Relaxed structures: Fm-3m HfO2(111) on I4/mmm Ca2ZnN2(001)

6 cells of HfO2(111) on 5 of Ca2ZnN2(001), with [10-1] along [010]; the film is strained by +0.0% and −3.8% in the plane and +2.5% along its normal. The learned potential PET-MAD placed the film on the substrate, for up to three pairs of terminations. DFT then relaxed up to 6 Å on each side of the interface, with the rest of the substrate held and the rest of the film rigid, and the same atoms of each slab alone.

The interface (40 Ca, 42 Hf, 40 N, 84 O and 20 Zn atoms), relaxed in r2SCAN+rVV10:
226
Lattice="3.5633 0 0 0 17.8163 0 0 0 60.48" pbc="T T F"
Ca 0.001 0.002 7.745
Ca 0.001 3.565 7.745
Ca 0.001 7.128 7.745
Ca 0.001 10.691 7.745
Ca 0.001 14.255 7.745
N 1.78 1.784 7.987
N 1.78 5.347 7.987
N 1.78 8.911 7.987
N 1.78 12.474 7.987
N 1.78 16.037 7.987
Zn 1.783 1.784 9.814
Zn 1.783 5.347 9.814
Zn 1.783 8.91 9.814
Zn 1.783 12.473 9.814
Zn 1.783 16.037 9.814
N 1.784 1.78 11.633
N 1.784 5.343 11.633
N 1.784 8.906 11.633
N 1.784 12.469 11.633
N 1.784 16.033 11.633
Ca 0 -0.001 11.836
Ca 0 3.562 11.836
Ca 0 7.126 11.836
Ca 0 10.689 11.836
Ca 0 14.252 11.836
Ca 1.782 1.782 14.003
Ca 1.782 5.345 14.003
Ca 1.782 8.908 14.003
Ca 1.782 12.471 14.003
Ca 1.782 16.035 14.003
N 0 0 14.216
N 0 3.563 14.216
N 0 7.127 14.216
N 0 10.69 14.216
N 0 14.253 14.216
Zn 0 0 16.042
Zn 0 3.563 16.042
Zn 0 7.127 16.042
Zn 0 10.69 16.042
Zn 0 14.253 16.042
N 0 0 17.868
N 0 3.563 17.868
N 0 7.127 17.868
N 0 10.69 17.868
N 0 14.253 17.868
Ca 1.782 1.782 18.081
Ca 1.782 5.345 18.081
Ca 1.782 8.908 18.081
Ca 1.782 12.471 18.081
Ca 1.782 16.035 18.081
Ca 0 0 20.268
Ca 0 3.563 20.268
Ca 0 7.127 20.268
Ca 0 10.69 20.268
Ca 0 14.253 20.268
N 1.782 1.782 20.48
N 1.782 5.345 20.48
N 1.782 8.908 20.48
N 1.782 12.471 20.48
N 1.782 16.035 20.48
Zn 1.782 1.782 22.307
Zn 1.782 5.345 22.307
Zn 1.782 8.908 22.307
Zn 1.782 12.471 22.307
Zn 1.782 16.035 22.307
N 1.782 1.782 24.133
N 1.782 5.345 24.133
N 1.782 8.908 24.133
N 1.782 12.471 24.133
N 1.782 16.035 24.133
Ca 0 0 24.346
Ca 0 3.563 24.346
Ca 0 7.127 24.346
Ca 0 10.69 24.346
Ca 0 14.253 24.346
Ca 1.784 1.782 26.529
Ca 1.786 5.345 26.527
Ca 1.782 8.91 26.527
Ca 1.783 12.475 26.53
Ca 1.782 16.035 26.533
N 0.006 0.007 26.733
N 0 3.566 26.739
N 0.003 7.124 26.736
N 0.003 10.687 26.721
N 3.559 14.256 26.729
Zn 3.556 10.671 28.544
Zn 3.544 0.035 28.559
Zn 0.044 3.574 28.563
Zn 0.003 7.103 28.559
Zn 0.018 14.269 28.556
N 3.541 0.04 30.38
N 0.066 3.576 30.387
N 0.017 7.105 30.383
N 3.546 10.677 30.361
N 0.033 14.279 30.373
Ca 1.893 1.839 30.645
Ca 1.689 5.348 30.641
Ca 1.943 8.864 30.644
Ca 1.671 12.441 30.634
Ca 1.784 16.091 30.644
O 2.65 2.377 33.104
O 1.039 5.436 33.092
O 2.674 8.483 33.141
O 1.016 11.434 33.221
O 1.031 17.188 33.177
O 2.707 14.328 33.295
Hf 0.977 3.467 33.94
Hf 2.72 0.461 34
Hf 2.739 6.487 33.951
Hf 0.962 9.47 34.044
Hf 2.75 12.401 34.119
Hf 0.957 15.321 34.108
O 0.933 1.433 34.725
O 2.76 4.43 34.68
O 0.95 7.421 34.713
O 2.751 10.387 34.811
O 2.761 16.316 34.841
O 0.96 13.325 34.867
O 0.973 3.506 36.125
O 2.735 6.475 36.132
O 2.726 0.562 36.192
O 0.967 9.435 36.198
O 0.97 15.381 36.248
O 2.743 12.407 36.263
Hf 2.746 4.486 36.932
Hf 0.953 1.53 36.952
Hf 0.959 7.444 36.959
Hf 2.745 10.415 37.008
Hf 0.963 13.398 37.028
Hf 2.745 16.384 36.998
O 2.743 2.526 37.719
O 0.962 5.46 37.703
O 2.743 8.414 37.728
O 0.958 17.368 37.734
O 0.963 11.386 37.754
O 2.746 14.387 37.759
O 0.961 1.573 39.205
O 2.743 4.543 39.205
O 0.961 7.512 39.205
O 2.743 10.481 39.205
O 0.961 13.451 39.205
O 2.743 16.42 39.205
Hf 2.744 2.549 39.969
Hf 0.962 5.518 39.969
Hf 2.744 8.488 39.969
Hf 0.962 11.457 39.969
Hf 2.744 14.427 39.969
Hf 0.962 17.396 39.969
O 2.743 0.555 40.73
O 0.962 3.525 40.73
O 2.743 6.494 40.73
O 0.962 9.463 40.73
O 2.743 12.433 40.73
O 0.962 15.402 40.73
O 2.743 2.563 42.185
O 0.961 5.532 42.185
O 2.743 8.502 42.185
O 0.961 11.471 42.185
O 2.743 14.441 42.185
O 0.961 17.41 42.185
Hf 2.744 0.569 42.949
Hf 0.962 3.539 42.949
Hf 2.744 6.508 42.949
Hf 0.962 9.477 42.949
Hf 2.744 12.447 42.949
Hf 0.962 15.416 42.949
O 0.962 1.545 43.71
O 2.743 4.514 43.71
O 0.962 7.484 43.71
O 2.743 10.453 43.71
O 0.962 13.422 43.71
O 2.743 16.392 43.71
O 2.743 0.583 45.166
O 0.961 3.553 45.166
O 2.743 6.522 45.166
O 0.961 9.492 45.166
O 2.743 12.461 45.166
O 0.961 15.43 45.166
Hf 0.962 1.559 45.93
Hf 2.744 4.529 45.93
Hf 0.962 7.498 45.93
Hf 2.744 10.467 45.93
Hf 0.962 13.437 45.93
Hf 2.744 16.406 45.93
O 2.743 2.535 46.69
O 0.962 5.504 46.69
O 2.743 8.473 46.69
O 0.962 11.443 46.69
O 2.743 14.412 46.69
O 0.962 17.382 46.69
O 0.962 1.607 48.155
O 2.743 4.576 48.155
O 0.962 7.545 48.155
O 2.743 10.515 48.155
O 0.962 13.484 48.155
O 2.743 16.453 48.155
Hf 2.741 2.589 48.92
Hf 0.959 5.558 48.92
Hf 2.741 8.528 48.92
Hf 0.959 11.497 48.92
Hf 2.741 14.467 48.92
Hf 0.959 17.436 48.92
O 2.744 0.599 49.689
O 0.962 3.568 49.689
O 2.744 6.538 49.689
O 0.962 9.507 49.689
O 2.744 12.476 49.689
O 0.962 15.446 49.689
O 2.744 2.64 51.096
O 0.962 5.61 51.096
O 2.744 8.579 51.096
O 0.962 11.549 51.096
O 2.744 14.518 51.096
O 0.962 17.487 51.096
Hf 2.741 0.626 51.859
Hf 0.96 3.595 51.859
Hf 2.741 6.565 51.859
Hf 0.96 9.534 51.859
Hf 2.741 12.504 51.859
Hf 0.96 15.473 51.859
O 0.963 1.647 52.695
O 2.745 4.617 52.695
O 0.963 7.586 52.695
O 2.745 10.555 52.695
O 0.963 13.525 52.695
O 2.745 16.494 52.695

The strained slab of Fm-3m HfO2(111) alone (42 Hf and 84 O atoms), relaxed in r2SCAN+rVV10:
126
Lattice="3.5633 0 0 0 17.8163 0 0 0 33.6" pbc="T T F"
O 2.748 2.451 7.051
O 0.967 5.422 7.052
O 2.748 8.39 7.051
O 0.966 11.361 7.052
O 2.748 14.329 7.051
O 0.966 17.3 7.052
Hf 2.747 0.505 7.883
Hf 0.966 3.474 7.883
Hf 2.746 6.443 7.883
Hf 0.965 9.412 7.883
Hf 2.747 12.382 7.883
Hf 0.964 15.351 7.883
O 0.966 1.462 8.648
O 2.748 4.429 8.647
O 0.966 7.401 8.648
O 2.748 10.368 8.647
O 0.966 13.339 8.648
O 2.747 16.306 8.647
O 2.747 0.536 10.056
O 0.966 3.507 10.057
O 2.747 6.474 10.056
O 0.966 9.446 10.057
O 2.747 12.413 10.056
O 0.965 15.384 10.057
Hf 0.965 1.516 10.827
Hf 2.747 4.485 10.827
Hf 0.965 7.455 10.827
Hf 2.747 10.424 10.827
Hf 0.965 13.393 10.827
Hf 2.747 16.363 10.827
O 2.747 2.499 11.593
O 0.966 5.469 11.594
O 2.747 8.437 11.593
O 0.966 11.408 11.594
O 2.747 14.376 11.593
O 0.966 17.347 11.594
O 0.965 1.573 13.059
O 2.747 4.543 13.059
O 0.965 7.512 13.059
O 2.747 10.482 13.059
O 0.965 13.451 13.059
O 2.747 16.42 13.059
Hf 2.747 2.549 13.823
Hf 0.966 5.519 13.823
Hf 2.747 8.488 13.823
Hf 0.966 11.457 13.823
Hf 2.747 14.427 13.823
Hf 0.966 17.396 13.823
O 2.747 0.555 14.583
O 0.965 3.525 14.583
O 2.747 6.494 14.583
O 0.965 9.463 14.583
O 2.747 12.433 14.583
O 0.965 15.402 14.583
O 2.747 2.563 16.039
O 0.965 5.532 16.039
O 2.747 8.502 16.039
O 0.965 11.471 16.039
O 2.747 14.441 16.039
O 0.965 17.41 16.039
Hf 2.747 0.57 16.803
Hf 0.966 3.539 16.803
Hf 2.747 6.508 16.803
Hf 0.966 9.478 16.803
Hf 2.747 12.447 16.803
Hf 0.966 15.416 16.803
O 0.965 1.545 17.564
O 2.747 4.515 17.564
O 0.965 7.484 17.564
O 2.747 10.453 17.564
O 0.965 13.423 17.564
O 2.747 16.392 17.564
O 2.747 0.584 19.019
O 0.965 3.553 19.019
O 2.747 6.522 19.019
O 0.965 9.492 19.019
O 2.747 12.461 19.019
O 0.965 15.431 19.019
Hf 0.966 1.559 19.783
Hf 2.747 4.529 19.783
Hf 0.966 7.498 19.783
Hf 2.747 10.468 19.783
Hf 0.966 13.437 19.783
Hf 2.747 16.406 19.783
O 2.747 2.535 20.544
O 0.965 5.504 20.544
O 2.747 8.474 20.544
O 0.965 11.443 20.544
O 2.747 14.412 20.544
O 0.965 17.382 20.544
O 0.966 1.607 22.009
O 2.747 4.576 22.009
O 0.966 7.545 22.009
O 2.747 10.515 22.009
O 0.966 13.484 22.009
O 2.747 16.454 22.009
Hf 2.744 2.589 22.773
Hf 0.963 5.559 22.773
Hf 2.744 8.528 22.773
Hf 0.963 11.497 22.773
Hf 2.744 14.467 22.773
Hf 0.963 17.436 22.773
O 2.747 0.599 23.543
O 0.966 3.568 23.543
O 2.747 6.538 23.543
O 0.966 9.507 23.543
O 2.747 12.476 23.543
O 0.966 15.446 23.543
O 2.748 2.641 24.95
O 0.966 5.61 24.95
O 2.748 8.579 24.95
O 0.966 11.549 24.95
O 2.748 14.518 24.95
O 0.966 17.488 24.95
Hf 2.745 0.626 25.713
Hf 0.964 3.596 25.713
Hf 2.745 6.565 25.713
Hf 0.964 9.534 25.713
Hf 2.745 12.504 25.713
Hf 0.964 15.473 25.713
O 0.967 1.647 26.549
O 2.749 4.617 26.549
O 0.967 7.586 26.549
O 2.749 10.556 26.549
O 0.967 13.525 26.549
O 2.749 16.494 26.549
